Relaxed crystal structures

Na2Ni2N (P4/mmm), relaxed in r2SCAN:
{"group": "P4/mmm", "cell": {"a": 3.763, "c": 4.686}, "sites": [["Ni", "2e", 0, 0.5, 0.5], ["Na", "1a", 0, 0, 0], ["Na", "1c", 0.5, 0.5, 0], ["N", "1b", 0, 0, 0.5]]}

Na2Pd2N (P4/mmm), relaxed in r2SCAN:
{"group": "P4/mmm", "cell": {"a": 4.13, "c": 4.612}, "sites": [["Pd", "2e", 0, 0.5, 0.5], ["Na", "1a", 0, 0, 0], ["Na", "1c", 0.5, 0.5, 0], ["N", "1b", 0, 0, 0.5]]}

NaReN2F (P4/mmm), relaxed in PBEsol:
{"group": "P4/mmm", "cell": {"a": 3.832, "c": 4.135}, "sites": [["N", "2e", 0, 0.5, 0.5], ["F", "1a", 0, 0, 0], ["Na", "1c", 0.5, 0.5, 0], ["Re", "1b", 0, 0, 0.5]]}

LaMgNF2 (P4/mmm), relaxed in r2SCAN:
{"group": "P4/mmm", "cell": {"a": 3.794, "c": 4.457}, "sites": [["F", "2e", 0, 0.5, 0.5], ["N", "1a", 0, 0, 0], ["La", "1c", 0.5, 0.5, 0], ["Mg", "1b", 0, 0, 0.5]]}

LaNiNH2 (P4/mmm), relaxed in r2SCAN:
{"group": "P4/mmm", "cell": {"a": 3.594, "c": 4.047}, "sites": [["H", "2e", 0, 0.5, 0.5], ["N", "1a", 0, 0, 0], ["La", "1c", 0.5, 0.5, 0], ["Ni", "1b", 0, 0, 0.5]]}

LiThNH2 (P4/mmm), relaxed in r2SCAN:
{"group": "P4/mmm", "cell": {"a": 3.53, "c": 4.117}, "sites": [["H", "2e", 0, 0.5, 0.5], ["N", "1a", 0, 0, 0], ["Th", "1c", 0.5, 0.5, 0], ["Li", "1b", 0, 0, 0.5]]}

LaPdNH2 (P4/mmm), relaxed in r2SCAN:
{"group": "P4/mmm", "cell": {"a": 3.619, "c": 4.444}, "sites": [["H", "2e", 0, 0.5, 0.5], ["N", "1a", 0, 0, 0], ["La", "1c", 0.5, 0.5, 0], ["Pd", "1b", 0, 0, 0.5]]}

NaCa2NTe (P4/mmm), relaxed in PBEsol:
{"group": "P4/mmm", "cell": {"a": 4.785, "c": 4.725}, "sites": [["Ca", "2e", 0, 0.5, 0.5], ["Na", "1a", 0, 0, 0], ["Te", "1c", 0.5, 0.5, 0], ["N", "1b", 0, 0, 0.5]]}

RbUN2F (P4/mmm), relaxed in r2SCAN:
{"group": "P4/mmm", "cell": {"a": 4.153, "c": 4.826}, "sites": [["N", "2e", 0, 0.5, 0.5], ["F", "1a", 0, 0, 0], ["Rb", "1c", 0.5, 0.5, 0], ["U", "1b", 0, 0, 0.5]]}

Co2Zn2N (P4/mmm), relaxed in r2SCAN:
{"group": "P4/mmm", "cell": {"a": 3.742, "c": 3.949}, "sites": [["Co", "2e", 0, 0.5, 0.5], ["Zn", "1a", 0, 0, 0], ["Zn", "1c", 0.5, 0.5, 0], ["N", "1b", 0, 0, 0.5]]}

Co2Zn2N (P4/mmm), relaxed in PBEsol:
{"group": "P4/mmm", "cell": {"a": 3.698, "c": 3.958}, "sites": [["Co", "2e", 0, 0.5, 0.5], ["Zn", "1a", 0, 0, 0], ["Zn", "1c", 0.5, 0.5, 0], ["N", "1b", 0, 0, 0.5]]}

ScHf2InN (P4/mmm), relaxed in r2SCAN:
{"group": "P4/mmm", "cell": {"a": 4.425, "c": 4.49}, "sites": [["Hf", "2e", 0, 0.5, 0.5], ["Sc", "1a", 0, 0, 0], ["In", "1c", 0.5, 0.5, 0], ["N", "1b", 0, 0, 0.5]]}

BaCa2NTe (P4/mmm), relaxed in PBEsol:
{"group": "P4/mmm", "cell": {"a": 4.855, "c": 5.547}, "sites": [["Ca", "2e", 0, 0.5, 0.5], ["Ba", "1a", 0, 0, 0], ["Te", "1c", 0.5, 0.5, 0], ["N", "1b", 0, 0, 0.5]]}

Sc2Hf2N (P4/mmm), relaxed in r2SCAN:
{"group": "P4/mmm", "cell": {"a": 4.497, "c": 4.577}, "sites": [["Hf", "2e", 0, 0.5, 0.5], ["Sc", "1a", 0, 0, 0], ["Sc", "1c", 0.5, 0.5, 0], ["N", "1b", 0, 0, 0.5]]}

SrCa2BiN (P4/mmm), relaxed in PBEsol:
{"group": "P4/mmm", "cell": {"a": 4.879, "c": 5.132}, "sites": [["Ca", "2e", 0, 0.5, 0.5], ["Sr", "1a", 0, 0, 0], ["Bi", "1c", 0.5, 0.5, 0], ["N", "1b", 0, 0, 0.5]]}

YSc2TlN (P4/mmm), relaxed in r2SCAN:
{"group": "P4/mmm", "cell": {"a": 4.501, "c": 4.745}, "sites": [["Sc", "2e", 0, 0.5, 0.5], ["Y", "1a", 0, 0, 0], ["Tl", "1c", 0.5, 0.5, 0], ["N", "1b", 0, 0, 0.5]]}

LaSc2TlN (P4/mmm), relaxed in r2SCAN:
{"group": "P4/mmm", "cell": {"a": 4.597, "c": 5.011}, "sites": [["Sc", "2e", 0, 0.5, 0.5], ["La", "1a", 0, 0, 0], ["Tl", "1c", 0.5, 0.5, 0], ["N", "1b", 0, 0, 0.5]]}

YSc2CdN (P4/mmm), relaxed in r2SCAN:
{"group": "P4/mmm", "cell": {"a": 4.496, "c": 4.774}, "sites": [["Sc", "2e", 0, 0.5, 0.5], ["Y", "1a", 0, 0, 0], ["Cd", "1c", 0.5, 0.5, 0], ["N", "1b", 0, 0, 0.5]]}

YSc2PbN (P4/mmm), relaxed in r2SCAN:
{"group": "P4/mmm", "cell": {"a": 4.509, "c": 4.781}, "sites": [["Sc", "2e", 0, 0.5, 0.5], ["Y", "1a", 0, 0, 0], ["Pb", "1c", 0.5, 0.5, 0], ["N", "1b", 0, 0, 0.5]]}
